Relaxed structures: Fddd TiSi2(010) on R-3 BiI3(0001)

7 cells of TiSi2(010) on 3 of BiI3(0001), with [50-1] along [10-10]; the film is strained by +3.6% and +0.7% in the plane and −0.2% along its normal. The learned potential PET-MAD placed the film on the substrate, for up to three pairs of terminations. DFT then relaxed up to 6 Å on each side of the interface, with the rest of the substrate held and the rest of the film rigid, and the same atoms of each slab alone.

The interface (18 Bi, 54 I, 84 Si and 42 Ti atoms), relaxed in r2SCAN+rVV10:
198
Lattice="0 13.0918 0 -11.3378 -6.5459 0 0 0 44.8" pbc="T T F"
I -10.089 -4.356 6.857
I -6.287 -2.178 6.858
I -10.08 -0.013 6.857
I -2.521 -0.013 6.857
I -6.31 2.19 6.857
I -10.066 4.368 6.858
I -2.507 4.368 6.858
I -6.3 6.533 6.857
I -2.531 8.736 6.857
Bi -11.336 -2.178 8.653
Bi -3.777 -2.178 8.653
Bi -7.558 -0.001 8.652
Bi -7.556 4.367 8.653
Bi -3.778 6.545 8.652
Bi 0.001 13.091 8.652
I -8.815 -2.166 10.452
I -5.055 -0.012 10.457
I -8.8 2.172 10.451
I -1.242 2.172 10.451
I -5.035 4.38 10.452
I -8.834 6.534 10.457
I -1.276 6.534 10.457
I -5.021 8.717 10.451
I -1.256 10.926 10.452
I -10.055 -4.359 13.735
I -6.306 -2.204 13.735
I -10.094 0.017 13.735
I -2.535 0.017 13.735
I -6.276 2.187 13.735
I -10.085 4.341 13.735
I -2.527 4.341 13.735
I -6.315 6.563 13.735
I -2.496 8.733 13.735
Bi -7.559 -4.364 15.549
Bi -3.779 -2.182 15.528
Bi -3.779 2.182 15.549
Bi -7.559 4.364 15.528
Bi 0 4.364 15.528
Bi 0 8.728 15.549
I -8.841 -2.187 17.342
I -5.023 -0.017 17.342
I -8.811 2.204 17.342
I -1.252 2.204 17.342
I -5.062 4.359 17.342
I -8.802 6.528 17.342
I -1.244 6.528 17.342
I -5.032 8.75 17.342
I -1.283 10.905 17.342
I -6.28 -2.531 20.303
I -6.487 2.405 20.525
I -2.46 0.207 20.615
I -10.35 -4.168 20.706
I -10.347 0.023 20.686
I -10.125 4.672 20.749
I -6.155 6.555 20.992
I -2.425 8.799 21.016
I -2.417 4.582 21.277
Bi -7.622 -0.506 22.098
Bi -4.164 2.085 22.301
Bi -8.018 -3.508 22.646
Bi -0.02 0.13 22.65
Bi -11.177 2.272 22.575
Bi -3.949 6.634 22.778
I -5.058 -0.464 23.642
I -1.257 10.959 24.311
I -8.367 1.565 24.37
I -5.138 4.363 24.543
I -8.787 6.21 24.46
I -5.588 9.129 24.484
I -2.117 1.633 24.599
I -10.347 -2.901 24.658
I -1.002 7.148 24.812
Si -7.913 -1.659 26.792
Si -5.137 1.1 26.859
Si -9.695 3.09 26.863
Si -1.896 4.583 26.911
Si -6.416 6.636 26.873
Si -0.109 0.311 26.97
Si -3.399 9.521 26.955
Ti -5.916 -3.36 27.322
Ti -2.687 0.479 27.291
Ti -7.607 1.328 27.31
Ti -4.34 5.096 27.317
Ti -9.132 5.939 27.292
Ti -1.036 8.848 27.311
Ti -10.79 -2.413 27.362
Si -4.368 -1.363 27.912
Si -2.723 6.982 27.963
Si -1.141 2.348 28.1
Si -5.967 3.191 28.061
Si -9.337 -0.451 28.182
Si -7.698 7.97 28.228
Si -11.022 4.334 28.258
Si -3.55 2.74 28.427
Si -10.065 -4.766 28.515
Si -0.373 6.459 28.545
Si -2.026 11.184 28.498
Si -6.649 -0.995 28.703
Si -8.271 3.659 28.673
Si -5.016 7.388 28.667
Ti -8.39 -2.86 29.312
Ti -10.014 1.812 29.315
Ti -6.759 5.556 29.366
Ti -0.314 -0.075 29.5
Ti -5.153 0.893 29.468
Ti -1.919 4.61 29.491
Ti -3.54 9.289 29.486
Si -5.967 -3.3 30.11
Si -10.808 -2.392 30.118
Si -2.737 0.426 30.077
Si -7.593 1.364 30.108
Si -4.347 5.099 30.102
Si -9.187 6.025 30.108
Si -1.097 8.83 30.076
Si -4.348 -1.438 30.694
Si -9.197 -0.522 30.719
Si -1.107 2.286 30.696
Si -5.976 3.227 30.677
Si -10.809 4.144 30.745
Si -2.723 6.96 30.686
Si -7.575 7.901 30.726
Ti -10.019 -4.744 31.37
Ti -6.78 -0.989 31.397
Ti -3.541 2.747 31.367
Ti -8.4 3.68 31.406
Ti -0.295 6.479 31.372
Ti -5.161 7.423 31.403
Ti -1.928 11.159 31.368
Si -8.404 -2.866 32.155
Si -0.305 -0.06 32.155
Si -5.164 0.875 32.155
Si -10.024 1.81 32.155
Si -1.925 4.615 32.155
Si -6.784 5.55 32.155
Si -3.545 9.291 32.155
Si -5.973 -3.332 32.788
Si -10.832 -2.397 32.788
Si -2.733 0.408 32.788
Si -7.592 1.343 32.788
Si -4.353 5.084 32.788
Si -9.212 6.019 32.788
Si -1.114 8.824 32.788
Ti -4.354 -1.46 33.5
Ti -9.213 -0.525 33.5
Ti -1.115 2.281 33.5
Ti -5.974 3.216 33.5
Ti -10.833 4.151 33.5
Ti -2.734 6.956 33.5
Ti -7.594 7.891 33.5
Si -10.025 -4.733 34.184
Si -6.785 -0.992 34.184
Si -3.546 2.748 34.184
Si -8.405 3.683 34.184
Si -0.307 6.489 34.184
Si -5.166 7.424 34.184
Si -1.926 11.164 34.184
Si -8.405 -2.881 34.755
Si -0.307 -0.076 34.755
Si -5.166 0.859 34.755
Si -10.025 1.795 34.755
Si -1.927 4.6 34.755
Si -6.786 5.535 34.755
Si -3.546 9.276 34.755
Ti -5.968 -3.324 35.514
Ti -10.827 -2.389 35.514
Ti -2.728 0.416 35.514
Ti -7.587 1.352 35.514
Ti -4.348 5.092 35.514
Ti -9.207 6.027 35.514
Ti -1.109 8.833 35.514
Si -4.366 -1.463 36.339
Si -9.225 -0.528 36.339
Si -1.127 2.277 36.339
Si -5.986 3.213 36.339
Si -10.845 4.148 36.339
Si -2.746 6.953 36.339
Si -7.605 7.888 36.339
Si -9.979 -4.802 36.69
Si -6.74 -1.061 36.69
Si -3.501 2.679 36.69
Si -8.36 3.614 36.69
Si -0.261 6.42 36.69
Si -5.12 7.355 36.69
Si -1.881 11.095 36.69
Ti -8.45 -2.88 37.469
Ti -0.352 -0.075 37.469
Ti -5.211 0.86 37.469
Ti -10.07 1.795 37.469
Ti -1.972 4.601 37.469
Ti -6.831 5.536 37.469
Ti -3.591 9.277 37.469
Si -11.056 -3.15 38.069
Si -2.957 -0.345 38.069
Si -7.816 0.59 38.069
Si -4.577 4.331 38.069
Si -9.436 5.266 38.069
Si -1.337 8.071 38.069
Si -6.197 9.006 38.069

The strained slab of Fddd TiSi2(010) alone (84 Si and 42 Ti atoms), relaxed in r2SCAN+rVV10:
126
Lattice="0 13.0918 0 -11.3378 -6.5459 0 0 0 25.6" pbc="T T F"
Si -8.59 -3.246 7.17
Si -5.351 0.495 7.17
Si -10.21 1.43 7.17
Si -2.111 4.235 7.17
Si -6.971 5.17 7.17
Si -3.731 8.911 7.17
Si -0.492 12.651 7.17
Ti -6.051 -3.32 7.755
Ti -10.91 -2.385 7.755
Ti -2.811 0.421 7.755
Ti -7.671 1.356 7.755
Ti -4.431 5.096 7.755
Ti -9.29 6.031 7.755
Ti -1.192 8.837 7.755
Si -4.328 -1.528 8.339
Si -9.187 -0.593 8.339
Si -1.089 2.212 8.339
Si -5.948 3.147 8.339
Si -10.807 4.082 8.339
Si -2.708 6.888 8.339
Si -7.567 7.823 8.339
Si -10.004 -4.678 8.855
Si -6.765 -0.937 8.855
Si -3.525 2.803 8.855
Si -8.384 3.738 8.855
Si -0.286 6.544 8.855
Si -5.145 7.479 8.855
Si -1.906 11.219 8.855
Ti -8.384 -2.817 9.766
Ti -0.285 -0.012 9.766
Ti -5.144 0.923 9.766
Ti -10.003 1.859 9.766
Ti -1.905 4.664 9.766
Ti -6.764 5.599 9.766
Ti -3.525 9.34 9.766
Si -5.962 -3.327 10.455
Si -10.821 -2.392 10.455
Si -2.723 0.414 10.455
Si -7.582 1.349 10.455
Si -4.343 5.089 10.455
Si -9.202 6.024 10.455
Si -1.103 8.83 10.455
Si -4.341 -1.444 11.015
Si -9.2 -0.508 11.015
Si -1.102 2.297 11.015
Si -5.961 3.232 11.015
Si -10.82 4.167 11.015
Si -2.721 6.973 11.015
Si -7.58 7.908 11.015
Ti -10.003 -4.702 11.705
Ti -6.764 -0.962 11.705
Ti -3.524 2.779 11.705
Ti -8.383 3.714 11.705
Ti -0.285 6.519 11.705
Ti -5.144 7.455 11.705
Ti -1.905 11.195 11.705
Si -8.387 -2.833 12.488
Si -0.288 -0.028 12.488
Si -5.147 0.907 12.488
Si -10.007 1.842 12.488
Si -1.908 4.648 12.488
Si -6.767 5.583 12.488
Si -3.528 9.323 12.488
Si -5.956 -3.3 13.12
Si -10.815 -2.365 13.12
Si -2.716 0.44 13.12
Si -7.575 1.375 13.12
Si -4.336 5.116 13.12
Si -9.195 6.051 13.12
Si -1.097 8.857 13.12
Ti -4.337 -1.428 13.833
Ti -9.196 -0.493 13.833
Ti -1.098 2.313 13.833
Ti -5.957 3.248 13.833
Ti -10.816 4.183 13.833
Ti -2.717 6.989 13.833
Ti -7.577 7.924 13.833
Si -10.008 -4.701 14.517
Si -6.768 -0.96 14.517
Si -3.529 2.78 14.517
Si -8.388 3.716 14.517
Si -0.29 6.521 14.517
Si -5.149 7.456 14.517
Si -1.909 11.197 14.517
Si -8.388 -2.849 15.088
Si -0.29 -0.043 15.088
Si -5.149 0.892 15.088
Si -10.008 1.827 15.088
Si -1.91 4.632 15.088
Si -6.769 5.567 15.088
Si -3.529 9.308 15.088
Ti -5.951 -3.292 15.846
Ti -10.81 -2.357 15.846
Ti -2.711 0.449 15.846
Ti -7.57 1.384 15.846
Ti -4.331 5.124 15.846
Ti -9.19 6.059 15.846
Ti -1.092 8.865 15.846
Si -4.349 -1.431 16.671
Si -9.208 -0.496 16.671
Si -1.11 2.31 16.671
Si -5.969 3.245 16.671
Si -10.828 4.18 16.671
Si -2.729 6.985 16.671
Si -7.588 7.92 16.671
Si -9.962 -4.77 17.023
Si -6.723 -1.029 17.023
Si -3.484 2.712 17.023
Si -8.343 3.647 17.023
Si -0.244 6.452 17.023
Si -5.103 7.387 17.023
Si -1.864 11.128 17.023
Ti -8.433 -2.848 17.802
Ti -0.335 -0.042 17.802
Ti -5.194 0.893 17.802
Ti -10.053 1.828 17.802
Ti -1.955 4.633 17.802
Ti -6.814 5.568 17.802
Ti -3.574 9.309 17.802
Si -11.039 -3.118 18.402
Si -2.94 -0.313 18.402
Si -7.799 0.623 18.402
Si -4.56 4.363 18.402
Si -9.419 5.298 18.402
Si -1.321 8.104 18.402
Si -6.18 9.039 18.402
